Relaxed point defects in Li3TaSe4 (I-43m)

Each is one defect in a periodic cell, named by the atoms that it adds and removes. Nearby atoms may have rearranged, and its site needn't be the most stable one. Unless it was free, the lattice is the bulk crystal's, which may come from another functional.

Li in place of one Ta atom (Li25Se32Ta7, charge -3, atomic moments summing to 0.6 μB), loosely relaxed in r2SCAN:
64
Lattice="0 0 -10.8427 0 10.8427 0 10.8427 0 0" pbc="T T T"
Se 9.455 1.179 -9.668
Se 1.174 9.45 -9.664
Se 9.473 6.88 -9.575
Se 6.891 9.471 -9.579
Se 4.085 1.344 -9.499
Li 6.701 1.371 -9.471
Se 1.342 4.087 -9.505
Li 1.376 6.7 -9.462
Li 1.443 1.445 -9.402
Li 3.882 3.889 -9.39
Li 9.632 3.963 -9.363
Li 6.86 6.86 -9.389
Li 3.975 9.633 -9.368
Se 6.769 4.149 -9.348
Se 4.151 6.772 -9.347
Ta 9.384 9.371 -9.342
Li 3.885 1.454 -6.954
Li 1.439 3.88 -6.965
Li 9.633 1.482 -6.889
Ta 6.955 3.901 -6.944
Li 9.444 6.857 -6.937
Ta 3.914 6.964 -6.942
Li 6.862 9.438 -6.941
Se 9.538 9.532 -6.914
Li 1.484 9.627 -6.888
Se 1.344 1.339 -6.759
Se 6.77 1.496 -6.695
Se 9.391 4.177 -6.668
Se 1.509 6.768 -6.692
Se 4.178 9.397 -6.673
Se 4.248 4.244 -6.6
Se 6.671 6.675 -6.63
Se 6.671 4.213 -4.169
Se 4.219 6.674 -4.168
Li 1.378 1.382 -4.143
Se 4.153 1.497 -4.071
Se 1.507 4.152 -4.078
Se 9.363 6.719 -4.125
Se 6.717 9.376 -4.122
Se 9.474 1.27 -3.963
Li 6.861 1.454 -3.985
Li 9.444 3.908 -3.987
Li 1.448 6.855 -3.989
Li 3.911 9.438 -3.982
Li 9.407 9.411 -3.998
Se 1.265 9.467 -3.97
Ta 3.913 3.9 -3.879
Ta 6.938 6.949 -3.894
Ta 9.38 1.5 -1.476
Se 6.717 6.721 -1.469
Ta 1.487 9.358 -1.485
Se 1.173 1.181 -1.394
Se 6.888 1.265 -1.374
Li 6.861 3.903 -1.407
Se 4.178 4.17 -1.446
Li 9.407 6.844 -1.432
Se 1.264 6.878 -1.377
Li 3.909 6.86 -1.405
Li 6.839 9.414 -1.428
Se 9.537 3.927 -1.313
Se 3.919 9.532 -1.311
Se 9.585 9.577 -1.268
Li 3.957 1.474 -1.21
Li 1.48 3.949 -1.215

Ta in place of one Se atom (Li24Se31Ta9, charge +1), loosely relaxed in r2SCAN:
64
Lattice="0 0 -10.8427 0 10.8427 0 10.8427 0 0" pbc="T T T"
Se 9.604 1.111 -9.734
Se 1.11 9.607 -9.732
Se 3.914 1.265 -9.579
Se 1.264 3.923 -9.576
Se 9.511 6.882 -9.592
Se 6.881 9.516 -9.588
Li 6.774 1.423 -9.421
Li 3.963 3.966 -9.427
Se 6.701 4.102 -9.383
Li 9.37 4.131 -9.425
Se 4.1 6.707 -9.384
Li 1.418 6.78 -9.416
Li 6.827 6.83 -9.394
Li 4.133 9.376 -9.427
Ta 1.514 1.523 -9.318
Ta 9.247 9.251 -9.149
Ta 6.923 3.892 -6.957
Ta 3.9 6.937 -6.959
Se 1.267 1.27 -6.917
Li 3.967 1.412 -6.877
Li 1.4 3.972 -6.874
Li 9.418 6.867 -6.809
Li 6.867 9.412 -6.809
Li 9.37 1.421 -6.723
Se 6.701 1.465 -6.744
Se 9.357 4.119 -6.729
Se 1.471 6.703 -6.738
Se 6.643 6.652 -6.654
Li 1.417 9.369 -6.718
Se 4.115 9.369 -6.731
Se 9.593 9.594 -6.744
Se 4.205 4.206 -6.639
Li 9.366 9.363 -4.315
Se 6.644 4.191 -4.192
Se 4.191 6.652 -4.191
Li 1.419 1.429 -4.06
Se 4.101 1.462 -4.136
Se 1.471 4.108 -4.14
Se 9.362 6.74 -4.105
Se 6.739 9.377 -4.099
Se 9.51 1.258 -3.975
Li 6.826 1.451 -4.02
Li 9.418 4.035 -3.971
Li 1.436 6.828 -4.02
Li 4.027 9.41 -3.972
Se 1.252 9.514 -3.973
Ta 3.899 3.888 -3.905
Ta 6.915 6.933 -3.907
Ta 9.248 1.676 -1.603
Ta 1.674 9.252 -1.597
Li 4.129 1.412 -1.469
Li 1.411 4.131 -1.474
Se 4.113 4.112 -1.472
Li 9.358 6.508 -1.494
Se 6.74 6.746 -1.467
Li 6.51 9.365 -1.48
Li 6.869 4.029 -1.436
Li 4.022 6.867 -1.437
Se 6.876 1.247 -1.333
Se 1.239 6.879 -1.333
Se 1.102 1.102 -1.234
Se 9.589 4.081 -1.246
Se 4.081 9.588 -1.248
Ta 10.037 10.04 -0.788

Ta in place of one Se atom (Li24Se31Ta9, charge +3), loosely relaxed in r2SCAN:
64
Lattice="0 0 -10.8427 0 10.8427 0 10.8427 0 0" pbc="T T T"
Ta 0.947 2.326 -10.281
Se 1.202 9.294 -9.81
Se 9.616 1.269 -9.541
Li 6.824 1.481 -9.356
Se 6.681 4.104 -9.358
Se 9.444 6.85 -9.416
Li 6.788 6.901 -9.353
Ta 9.328 9.214 -9.374
Li 4.074 9.444 -9.35
Se 6.934 9.628 -9.447
Li 3.912 4.107 -9.275
Li 9.353 4.226 -9.25
Se 4.154 6.78 -9.31
Li 1.502 6.857 -9.262
Se 3.177 1.367 -9.183
Se 1.278 4.42 -9.177
Ta 0.97 0.47 -8.475
Se 9.969 9.856 -7.005
Ta 6.878 3.895 -6.929
Ta 3.99 6.97 -6.882
Li 6.763 9.441 -6.759
Se 6.645 1.441 -6.736
Li 4.1 1.532 -6.696
Li 1.331 4.222 -6.691
Li 9.535 6.748 -6.696
Se 4.065 9.438 -6.694
Li 9.102 1.489 -6.588
Se 9.33 4.042 -6.645
Se 4.223 4.216 -6.592
Se 1.55 6.724 -6.616
Se 6.686 6.655 -6.608
Li 1.559 9.109 -6.424
Se 1.533 4.044 -4.187
Se 4.123 1.419 -4.099
Se 6.661 4.141 -4.143
Se 4.236 6.63 -4.124
Se 9.375 6.658 -4.084
Se 6.771 9.344 -4.094
Se 9.507 1.252 -4.025
Li 1.466 1.44 -3.999
Li 6.801 1.397 -3.972
Li 1.398 6.796 -3.984
Li 9.425 9.277 -4.031
Li 4.051 9.38 -3.976
Se 1.303 9.509 -4.01
Ta 3.998 3.857 -3.852
Li 9.579 4.013 -3.933
Ta 6.918 6.911 -3.846
Li 1.516 4.342 -1.715
Ta 9.325 1.361 -1.647
Ta 1.625 9.196 -1.627
Se 1.265 1.028 -1.522
Li 4.088 1.386 -1.474
Li 9.412 6.767 -1.464
Se 4.069 4.037 -1.401
Se 6.762 6.679 -1.411
Li 4.038 6.796 -1.356
Li 6.853 9.348 -1.426
Li 6.874 4.003 -1.347
Se 1.283 6.816 -1.328
Se 6.937 1.301 -1.248
Se 4.001 9.525 -1.248
Se 9.657 9.608 -1.171
Se 9.851 3.743 -1.121

Ta in place of one Se atom (Li24Se31Ta9, charge +5), loosely relaxed in r2SCAN:
64
Lattice="0 0 -10.8427 0 10.8427 0 10.8427 0 0" pbc="T T T"
Ta 1.138 2.193 -10.209
Se 1.283 9.178 -9.812
Li 6.905 1.54 -9.362
Li 4.016 4.165 -9.358
Se 6.713 4.15 -9.39
Li 6.794 6.897 -9.375
Se 9.479 6.893 -9.444
Li 4.203 9.412 -9.428
Se 6.969 9.677 -9.408
Li 9.361 4.228 -9.275
Li 1.538 6.735 -9.293
Se 4.137 6.808 -9.332
Ta 9.328 9.258 -9.348
Se 9.938 1.211 -9.214
Se 3.263 1.294 -9.188
Se 1.301 4.324 -9.215
Ta 1.225 0.112 -8.292
Ta 6.881 3.944 -6.952
Ta 3.91 6.943 -6.898
Se 10.034 9.752 -6.926
Se 6.693 1.492 -6.753
Se 3.67 9.535 -6.831
Li 4.206 1.549 -6.687
Li 1.294 4.075 -6.685
Se 9.324 4.117 -6.668
Se 4.196 4.233 -6.65
Se 1.503 6.546 -6.675
Li 9.45 6.797 -6.702
Li 6.517 9.536 -6.734
Li 9.155 1.533 -6.626
Se 6.604 6.74 -6.639
Li 1.38 8.822 -6.272
Se 1.516 4.058 -4.175
Se 6.642 4.218 -4.186
Se 4.191 6.688 -4.166
Se 9.508 1.319 -4.062
Se 4.14 1.484 -4.132
Se 9.352 6.725 -4.095
Li 9.33 9.326 -4.076
Se 6.712 9.397 -4.136
Li 6.798 1.415 -3.976
Li 1.536 1.5 -4.007
Li 9.57 4.089 -3.977
Li 1.4 6.752 -4
Li 4.041 9.48 -4.032
Se 1.275 9.566 -4.008
Ta 3.984 3.929 -3.873
Ta 6.906 6.95 -3.868
Ta 9.378 1.401 -1.705
Li 1.549 4.358 -1.705
Ta 1.59 9.223 -1.676
Li 4.241 1.426 -1.558
Se 1.286 1.091 -1.547
Li 9.382 6.8 -1.482
Li 6.751 9.404 -1.495
Se 4.083 4.07 -1.418
Li 6.828 4.062 -1.367
Se 6.741 6.75 -1.432
Li 4.045 6.849 -1.381
Se 1.275 6.852 -1.361
Se 3.961 9.589 -1.271
Se 7.007 1.334 -1.208
Se 9.937 3.711 -1.055
Se 9.727 9.675 -1.104

Ta in place of one Se atom (Li24Se31Ta9, charge +7), loosely relaxed in r2SCAN:
64
Lattice="0 0 -10.8427 0 10.8427 0 10.8427 0 0" pbc="T T T"
Ta 1.405 1.948 -10.069
Se 1.364 9.116 -9.775
Li 1.293 6.637 -9.602
Se 1.404 4.224 -9.475
Li 6.868 1.487 -9.399
Li 4.095 4.122 -9.404
Se 6.737 4.124 -9.444
Li 9.402 4.169 -9.405
Li 6.778 6.889 -9.431
Se 9.491 6.878 -9.443
Li 4.248 9.368 -9.417
Se 7.018 9.658 -9.382
Se 3.965 6.757 -9.298
Ta 9.38 9.263 -9.32
Se 10.116 1.17 -9.061
Se 3.464 1.153 -8.98
Ta 1.376 10.749 -8.109
Li 1.015 3.794 -7.035
Ta 6.898 3.903 -7.038
Ta 4.166 6.832 -6.882
Se 10.06 9.616 -6.874
Se 6.726 1.486 -6.751
Se 3.495 9.344 -6.784
Se 9.332 4.138 -6.728
Se 4.302 4.213 -6.685
Se 6.674 6.781 -6.652
Li 9.468 6.787 -6.7
Li 6.666 9.569 -6.725
Li 4.252 1.535 -6.593
Li 9.197 1.526 -6.624
Se 1.622 6.126 -6.288
Li 1.266 8.513 -6.106
Se 1.659 4.416 -4.569
Se 3.903 1.658 -4.162
Se 6.76 4.247 -4.199
Se 9.492 1.345 -4.085
Li 1.332 1.373 -4.1
Se 4.212 6.75 -4.143
Se 9.289 6.796 -4.087
Se 6.646 9.467 -4.11
Li 6.7 1.4 -3.986
Li 9.567 4.152 -4.015
Li 9.282 9.401 -4.007
Se 1.23 9.606 -3.975
Li 3.969 9.621 -3.997
Ta 4.272 4.103 -3.873
Li 1.043 6.933 -3.821
Ta 6.85 7.049 -3.797
Ta 9.347 1.545 -1.728
Li 4.262 1.468 -1.628
Ta 1.556 9.3 -1.631
Se 1.286 1.259 -1.544
Se 4.077 4.156 -1.469
Li 1.421 4.347 -1.528
Li 9.358 6.833 -1.455
Li 6.951 4.064 -1.397
Se 6.714 6.825 -1.393
Se 1.283 6.905 -1.371
Li 6.743 9.486 -1.44
Se 9.662 3.908 -1.295
Li 4.021 6.944 -1.349
Se 3.929 9.664 -1.262
Se 6.985 1.329 -1.242
Se 9.745 9.796 -1.041

Ta in place of one Se atom (Li24Se31Ta9, charge -1), loosely relaxed in r2SCAN:
64
Lattice="0 0 -10.8427 0 10.8427 0 10.8427 0 0" pbc="T T T"
Se 4.021 1.376 -9.592
Se 1.358 4.041 -9.589
Li 4.395 9.415 -9.558
Se 9.695 1.496 -9.526
Li 9.403 4.375 -9.533
Se 9.544 7.116 -9.529
Se 7.127 9.547 -9.534
Se 1.5 9.707 -9.52
Li 4.002 4.017 -9.37
Se 6.702 4.073 -9.39
Se 4.074 6.713 -9.385
Li 6.935 6.937 -9.434
Li 6.82 1.319 -9.308
Ta 1.594 1.615 -9.264
Li 1.317 6.829 -9.31
Ta 9.814 9.805 -9.349
Ta 6.961 3.897 -6.965
Ta 3.905 6.98 -6.96
Li 9.441 7.134 -6.984
Li 7.141 9.432 -6.991
Se 1.416 1.428 -6.864
Li 4.076 1.447 -6.851
Li 1.43 4.085 -6.848
Se 9.366 4.152 -6.775
Se 6.623 6.623 -6.758
Se 4.147 9.383 -6.775
Se 6.739 1.47 -6.701
Se 1.478 6.742 -6.69
Se 9.646 9.641 -6.739
Se 4.21 4.211 -6.603
Li 9.427 1.362 -6.5
Li 1.357 9.426 -6.466
Se 9.343 6.669 -4.359
Se 6.682 9.346 -4.365
Se 6.654 4.201 -4.193
Se 4.204 6.658 -4.19
Li 1.441 1.428 -4.1
Ta 6.954 6.957 -4.145
Li 9.705 9.706 -4.111
Li 7.1 1.343 -4.041
Se 4.217 1.503 -4.035
Li 9.377 3.889 -3.976
Se 1.508 4.209 -4.049
Li 1.347 7.115 -4.028
Li 3.871 9.41 -3.976
Se 9.678 1.4 -3.887
Se 1.384 9.681 -3.873
Ta 3.929 3.925 -3.832
Li 9.13 5.96 -1.92
Li 5.945 9.117 -1.945
Se 7.29 0.226 -1.5
Se 6.924 6.922 -1.53
Se 0.266 7.267 -1.499
Li 3.904 1.025 -1.437
Li 1.031 3.924 -1.442
Se 4.167 4.181 -1.42
Li 6.787 4.255 -1.374
Li 4.24 6.807 -1.358
Ta 9.564 0.983 -1.325
Ta 0.946 9.568 -1.296
Se 1.315 1.319 -1.184
Se 9.293 3.664 -1.245
Se 3.665 9.303 -1.243
Ta 9.002 8.973 -0.723

Ta in place of one Se atom (Li24Se31Ta9, charge -3), loosely relaxed in r2SCAN:
64
Lattice="0 0 -10.8427 0 10.8427 0 10.8427 0 0" pbc="T T T"
Se 9.523 7.056 -9.74
Se 7.053 9.526 -9.739
Li 6.793 1.33 -9.552
Se 9.652 1.431 -9.554
Li 9.391 4.296 -9.613
Li 4.289 9.396 -9.62
Se 1.425 9.655 -9.553
Se 3.983 1.356 -9.539
Se 1.351 3.992 -9.538
Li 1.329 6.802 -9.547
Ta 9.723 9.725 -9.526
Li 4.002 4.007 -9.419
Se 6.71 4.135 -9.381
Se 4.137 6.716 -9.379
Li 6.92 6.921 -9.424
Ta 1.557 1.565 -9.306
Ta 6.98 3.906 -6.961
Ta 3.914 6.992 -6.961
Li 9.401 7.008 -7.003
Li 7.003 9.4 -7.004
Se 1.34 1.344 -6.884
Li 4.015 1.457 -6.857
Li 1.446 4.021 -6.854
Se 9.52 9.525 -6.86
Se 9.386 4.172 -6.759
Se 4.165 9.399 -6.764
Se 6.739 1.484 -6.747
Se 1.491 6.739 -6.742
Se 6.662 6.668 -6.686
Se 4.228 4.226 -6.638
Li 9.416 1.23 -6.511
Li 1.22 9.413 -6.509
Se 6.66 4.222 -4.216
Se 4.224 6.665 -4.216
Se 9.388 6.723 -4.171
Se 6.716 9.405 -4.177
Li 9.586 9.592 -4.188
Se 4.143 1.496 -4.131
Se 1.507 4.147 -4.132
Li 1.351 1.356 -3.985
Ta 6.992 7.008 -3.97
Se 9.561 1.289 -3.878
Li 6.977 1.452 -3.911
Ta 3.928 3.917 -3.873
Li 1.446 6.976 -3.906
Se 1.279 9.561 -3.875
Li 9.39 3.877 -3.843
Li 3.868 9.39 -3.845
Li 6.956 3.839 -1.461
Se 4.17 4.163 -1.474
Li 9.598 6.095 -1.49
Se 6.871 6.885 -1.498
Li 3.843 6.961 -1.458
Li 6.084 9.576 -1.494
Li 4.206 1.194 -1.439
Li 1.192 4.206 -1.441
Ta 9.512 0.826 -1.333
Se 6.925 1.169 -1.34
Se 9.478 3.711 -1.286
Se 1.186 6.922 -1.336
Ta 0.814 9.509 -1.332
Se 3.706 9.486 -1.288
Se 1.255 1.256 -1.182
Ta 8.945 8.958 -0.92

Ta in place of one Se atom (Li24Se31Ta9, charge +2, atomic moments summing to 0.6 μB), loosely relaxed in r2SCAN:
64
Lattice="0 0 -10.8427 0 10.8427 0 10.8427 0 0" pbc="T T T"
Se 7.427 9.441 -9.927
Se 1.011 9.625 -9.68
Se 3.897 1.207 -9.635
Se 1.415 4.013 -9.531
Li 9.394 3.983 -9.454
Li 6.848 6.677 -9.453
Li 3.989 9.358 -9.467
Li 6.855 1.403 -9.446
Se 9.735 1.474 -9.366
Li 4.05 3.943 -9.412
Se 6.714 4.021 -9.442
Se 9.621 6.521 -9.366
Li 1.514 6.747 -9.412
Se 4.154 6.734 -9.414
Ta 1.523 1.63 -9.215
Ta 9.566 8.846 -8.914
Ta 6.878 3.847 -6.996
Ta 3.94 6.957 -6.975
Li 4.047 1.428 -6.898
Li 9.397 1.382 -6.858
Se 1.413 1.312 -6.831
Se 6.712 1.4 -6.825
Li 1.421 4.019 -6.823
Se 9.307 4.074 -6.764
Se 4.123 9.387 -6.77
Li 6.787 9.361 -6.768
Se 4.216 4.191 -6.653
Se 6.644 6.628 -6.694
Se 1.518 6.717 -6.73
Li 1.467 9.372 -6.656
Li 9.429 6.661 -6.637
Se 9.495 9.434 -6.609
Se 9.616 1.475 -4.316
Li 6.842 1.394 -4.168
Se 6.643 4.15 -4.214
Li 9.431 4.205 -4.175
Se 4.173 6.632 -4.213
Li 1.511 1.437 -4.105
Se 4.151 1.432 -4.108
Se 1.516 4.116 -4.127
Se 9.31 6.787 -4.056
Se 6.646 9.361 -4.136
Li 1.373 6.838 -4.008
Se 1.134 9.522 -3.983
Li 9.304 9.474 -3.986
Ta 3.938 3.871 -3.886
Ta 6.862 6.923 -3.925
Li 3.886 9.393 -3.922
Ta 9.562 1.922 -1.993
Ta 1.256 9.257 -1.587
Li 6.267 9.25 -1.602
Li 3.975 1.379 -1.484
Se 4.12 4.077 -1.456
Li 6.781 4.096 -1.495
Li 1.462 4.189 -1.473
Se 6.645 6.719 -1.486
Se 7.427 0.902 -1.397
Se 9.488 4.23 -1.404
Li 3.887 6.923 -1.45
Li 9.303 6.851 -1.373
Se 1.133 6.86 -1.326
Se 3.75 9.577 -1.267
Se 1.009 1.162 -1.212
Ta 9.609 10.531 -0.306

Ta in place of one Se atom (Li24Se31Ta9, charge +4, atomic moments summing to 0.6 μB), loosely relaxed in r2SCAN:
64
Lattice="0 0 -10.8427 0 10.8427 0 10.8427 0 0" pbc="T T T"
Ta 1.001 2.333 -10.292
Se 1.233 9.24 -9.749
Se 9.703 1.287 -9.479
Li 6.844 1.504 -9.357
Se 6.681 4.107 -9.366
Li 6.782 6.89 -9.354
Se 9.442 6.863 -9.417
Ta 9.315 9.222 -9.381
Se 6.94 9.653 -9.43
Li 3.946 4.139 -9.312
Li 9.319 4.215 -9.267
Se 4.159 6.773 -9.31
Li 4.126 9.392 -9.35
Se 3.152 1.367 -9.207
Se 1.24 4.434 -9.213
Li 1.56 6.84 -9.23
Ta 1 0.39 -8.414
Se 9.993 9.846 -6.987
Ta 6.868 3.889 -6.934
Ta 3.984 6.958 -6.875
Se 6.651 1.44 -6.746
Li 4.12 1.504 -6.689
Se 9.323 4.047 -6.659
Li 1.315 4.179 -6.697
Li 9.533 6.728 -6.681
Se 4.001 9.44 -6.708
Li 6.703 9.438 -6.729
Li 9.104 1.497 -6.599
Se 4.209 4.196 -6.616
Se 1.546 6.672 -6.621
Se 6.668 6.66 -6.611
Li 1.53 9.03 -6.37
Se 1.528 4.037 -4.201
Se 6.648 4.147 -4.152
Se 4.128 1.421 -4.105
Se 4.226 6.63 -4.129
Se 9.368 6.662 -4.081
Se 6.76 9.347 -4.091
Se 9.496 1.263 -4.03
Li 1.49 1.45 -4.045
Li 6.794 1.399 -3.973
Li 9.586 4.026 -3.957
Li 1.391 6.784 -3.98
Li 9.397 9.269 -4.03
Li 4.062 9.387 -3.96
Se 1.299 9.511 -3.981
Ta 3.992 3.861 -3.866
Ta 6.911 6.911 -3.843
Li 1.522 4.374 -1.758
Ta 9.343 1.384 -1.663
Se 1.276 1.087 -1.561
Ta 1.591 9.219 -1.608
Li 4.149 1.396 -1.508
Li 9.4 6.757 -1.474
Se 4.047 4.038 -1.406
Li 6.818 4.024 -1.357
Se 6.755 6.693 -1.409
Li 4.045 6.818 -1.353
Li 6.806 9.355 -1.443
Se 1.286 6.84 -1.317
Se 6.962 1.314 -1.228
Se 3.97 9.562 -1.216
Se 9.889 3.75 -1.123
Se 9.691 9.632 -1.144

Ta in place of one Se atom (Li24Se31Ta9, charge +6, atomic moments summing to 0.7 μB), loosely relaxed in r2SCAN:
64
Lattice="0 0 -10.8427 0 10.8427 0 10.8427 0 0" pbc="T T T"
Ta 1.009 2.345 -10.306
Se 1.272 9.136 -9.822
Li 4.033 4.331 -9.546
Li 4.164 9.563 -9.467
Se 3.177 1.424 -9.438
Se 6.73 4.157 -9.362
Li 6.81 6.935 -9.396
Se 9.463 6.909 -9.439
Ta 9.344 9.266 -9.373
Se 6.986 9.714 -9.37
Li 6.945 1.561 -9.34
Li 9.333 4.273 -9.333
Se 1.275 4.469 -9.323
Se 10.002 1.289 -9.137
Li 1.68 6.829 -9.11
Se 4.209 6.96 -9.142
Ta 1.372 0.078 -8.284
Se 10.078 9.783 -6.964
Ta 7.004 3.955 -6.93
Se 3.257 10.045 -6.886
Li 1.241 4.067 -6.766
Ta 3.994 6.316 -6.787
Li 6.344 9.593 -6.765
Se 6.734 1.503 -6.734
Se 4.145 3.928 -6.746
Se 9.393 4.114 -6.683
Li 9.499 6.835 -6.713
Li 4.257 1.413 -6.592
Li 9.193 1.492 -6.628
Se 1.565 6.529 -6.584
Se 6.612 6.659 -6.592
Li 1.333 8.796 -6.231
Se 1.54 3.954 -4.219
Se 6.624 4.2 -4.209
Se 4.205 6.637 -4.206
Se 6.652 9.322 -4.205
Se 9.489 1.289 -4.094
Li 1.612 1.376 -4.056
Se 9.39 6.705 -4.081
Li 9.283 9.333 -4.149
Li 6.827 1.367 -3.958
Se 4.228 1.474 -4.023
Li 9.591 4.054 -3.955
Li 1.403 6.74 -3.963
Se 1.234 9.512 -3.985
Li 3.972 9.55 -4.014
Ta 3.975 3.903 -3.798
Ta 6.962 6.894 -3.843
Li 1.521 4.391 -1.789
Ta 9.371 1.349 -1.75
Ta 1.586 9.199 -1.657
Se 1.23 1.063 -1.564
Li 4.233 1.429 -1.453
Li 6.733 9.415 -1.535
Se 4.054 4.115 -1.391
Se 6.731 6.736 -1.417
Se 1.286 6.831 -1.354
Li 9.387 6.842 -1.446
Li 6.839 4.059 -1.331
Se 3.969 9.583 -1.291
Se 7.016 1.349 -1.192
Li 4.032 6.901 -1.25
Se 9.963 3.683 -1.094
Se 9.698 9.658 -1.117

Ta in place of one Se atom (Li24Se31Ta9, charge +8, atomic moments summing to 0.7 μB), loosely relaxed in r2SCAN:
64
Lattice="0 0 -10.8427 0 10.8427 0 10.8427 0 0" pbc="T T T"
Ta 1.393 1.985 -10.048
Se 1.376 9.108 -9.777
Se 1.394 4.266 -9.592
Li 1.326 6.67 -9.561
Se 6.738 4.148 -9.46
Li 9.371 4.186 -9.452
Li 4.119 4.256 -9.502
Li 6.785 6.915 -9.452
Se 9.504 6.88 -9.454
Li 4.303 9.447 -9.459
Li 6.867 1.522 -9.393
Se 3.982 6.852 -9.263
Ta 9.414 9.257 -9.335
Se 7.064 9.687 -9.346
Se 10.2 1.2 -8.968
Se 3.405 1.227 -8.908
Ta 1.454 10.605 -7.995
Li 1.051 3.729 -7.101
Ta 6.927 3.945 -7.054
Ta 4.21 6.581 -6.867
Se 10.129 9.596 -6.86
Se 6.704 1.519 -6.759
Se 9.346 4.125 -6.756
Se 3.422 9.377 -6.794
Se 4.265 4.1 -6.736
Se 6.699 6.754 -6.658
Li 9.491 6.755 -6.703
Li 6.687 9.592 -6.721
Li 9.163 1.539 -6.597
Li 4.271 1.076 -6.489
Se 1.595 6.071 -6.312
Li 1.292 8.433 -6
Se 1.631 4.383 -4.59
Se 6.73 4.267 -4.222
Se 4.196 6.777 -4.188
Se 9.479 1.341 -4.087
Li 1.319 1.392 -4.107
Se 3.896 1.693 -4.138
Se 9.297 6.808 -4.096
Se 6.624 9.458 -4.143
Li 6.687 1.403 -3.989
Li 9.52 4.151 -4.027
Li 9.256 9.417 -3.975
Ta 4.241 4.131 -3.867
Se 1.215 9.625 -3.941
Li 3.954 9.659 -3.945
Li 1.041 6.89 -3.797
Ta 6.863 7.041 -3.805
Ta 9.325 1.57 -1.739
Li 4.281 1.5 -1.622
Li 1.383 4.327 -1.608
Ta 1.547 9.298 -1.613
Se 1.273 1.319 -1.52
Se 4.076 4.214 -1.476
Li 9.362 6.856 -1.465
Li 6.709 9.502 -1.484
Li 6.929 4.068 -1.419
Se 6.712 6.845 -1.404
Se 1.304 6.907 -1.361
Se 9.611 3.931 -1.328
Li 4.031 7 -1.337
Se 3.92 9.701 -1.253
Se 6.975 1.324 -1.236
Se 9.754 9.821 -1.024

Ta in place of one Se atom (Li24Se31Ta9, charge -2, atomic moments summing to 0.7 μB), loosely relaxed in r2SCAN:
64
Lattice="0 0 -10.8427 0 10.8427 0 10.8427 0 0" pbc="T T T"
Se 4.047 1.374 -9.573
Se 1.367 4.058 -9.574
Li 9.393 4.376 -9.588
Li 4.38 9.396 -9.592
Se 9.707 1.479 -9.538
Se 9.513 7.113 -9.526
Se 7.108 9.514 -9.531
Se 1.472 9.71 -9.536
Li 6.833 1.295 -9.361
Li 4.009 4.015 -9.403
Se 6.697 4.067 -9.391
Se 4.067 6.703 -9.391
Li 1.294 6.839 -9.36
Li 6.916 6.914 -9.427
Ta 9.805 9.805 -9.376
Ta 1.603 1.613 -9.302
Ta 6.972 3.882 -6.957
Ta 3.892 6.987 -6.96
Li 9.439 7.147 -6.981
Li 7.133 9.416 -6.983
Se 1.421 1.43 -6.888
Li 4.071 1.456 -6.855
Li 1.438 4.081 -6.854
Se 9.377 4.144 -6.777
Se 6.621 6.628 -6.761
Se 4.141 9.389 -6.783
Se 6.744 1.455 -6.709
Se 1.464 6.749 -6.704
Se 9.63 9.642 -6.75
Se 4.212 4.212 -6.616
Li 9.45 1.343 -6.442
Li 1.328 9.454 -6.44
Se 9.327 6.679 -4.353
Se 6.67 9.34 -4.344
Se 6.658 4.203 -4.21
Se 4.205 6.662 -4.209
Ta 6.951 6.968 -4.151
Li 9.731 9.729 -4.152
Li 1.413 1.416 -4.108
Se 4.211 1.498 -4.052
Se 1.508 4.216 -4.055
Li 7.131 1.324 -3.987
Li 1.311 7.133 -3.988
Se 9.684 1.387 -3.877
Li 9.366 3.861 -3.928
Li 3.863 9.38 -3.915
Se 1.386 9.684 -3.875
Ta 3.929 3.919 -3.85
Li 9.152 5.968 -1.893
Li 5.968 9.152 -1.861
Se 7.296 0.277 -1.485
Se 6.912 6.91 -1.542
Se 0.275 7.293 -1.481
Li 3.964 0.968 -1.425
Li 0.968 3.972 -1.431
Se 4.195 4.19 -1.435
Li 6.825 4.237 -1.352
Li 4.236 6.823 -1.38
Ta 9.667 0.886 -1.277
Se 9.282 3.664 -1.264
Se 3.661 9.281 -1.261
Ta 0.882 9.667 -1.272
Se 1.414 1.416 -1.192
Ta 8.94 8.938 -0.729

Ta in place of one Li atom (Li23Se32Ta9, charge +4), relaxed in r2SCAN:
64
Lattice="0 0 -10.8427 0 10.8427 0 10.8427 0 0" pbc="T T T"
Se 9.581 1.328 -9.575
Li 9.401 4.184 -9.553
Se 9.549 6.915 -9.561
Li 4.185 9.386 -9.553
Se 6.93 9.546 -9.567
Se 1.317 9.591 -9.578
Se 3.941 1.447 -9.522
Se 1.461 3.944 -9.532
Li 6.888 6.896 -9.531
Li 6.777 1.371 -9.435
Se 6.566 4.057 -9.404
Se 4.06 6.561 -9.403
Li 1.384 6.795 -9.424
Ta 1.237 1.265 -9.266
Ta 9.342 9.323 -9.327
Ta 3.97 3.943 -9.156
Se 1.315 1.319 -6.856
Li 9.424 6.917 -6.881
Ta 3.888 6.991 -6.858
Li 6.918 9.41 -6.891
Se 9.557 9.552 -6.907
Li 4.027 1.24 -6.781
Li 9.362 1.382 -6.782
Ta 6.983 3.873 -6.849
Li 1.234 4.029 -6.791
Se 4.073 4.069 -6.76
Se 9.353 4.109 -6.839
Li 1.384 9.353 -6.789
Se 4.109 9.362 -6.846
Se 6.693 1.465 -6.721
Se 6.571 6.57 -6.729
Se 1.477 6.688 -6.716
Se 6.561 4.17 -4.263
Se 4.176 6.561 -4.264
Se 9.343 6.684 -4.203
Se 6.688 9.351 -4.201
Se 4.149 1.52 -4.064
Se 1.531 4.148 -4.068
Li 9.398 9.391 -4.052
Se 9.569 1.338 -3.998
Ta 6.935 6.944 -3.967
Se 1.336 9.565 -3.996
Li 6.877 1.354 -3.944
Li 1.473 1.469 -3.934
Li 9.493 4.016 -3.924
Li 1.351 6.876 -3.947
Li 4.013 9.484 -3.923
Ta 3.909 3.9 -3.645
Ta 9.392 1.521 -1.603
Ta 1.515 9.381 -1.6
Li 6.985 3.95 -1.462
Se 6.698 6.698 -1.55
Li 9.4 6.828 -1.51
Li 3.951 6.981 -1.456
Li 6.825 9.401 -1.505
Li 4.102 1.358 -1.435
Li 1.362 4.09 -1.439
Se 6.97 1.296 -1.294
Se 9.586 3.965 -1.291
Se 4.154 4.147 -1.287
Se 1.295 6.961 -1.294
Se 3.959 9.585 -1.287
Se 1.252 1.253 -1.203
Se 9.685 9.686 -1.178
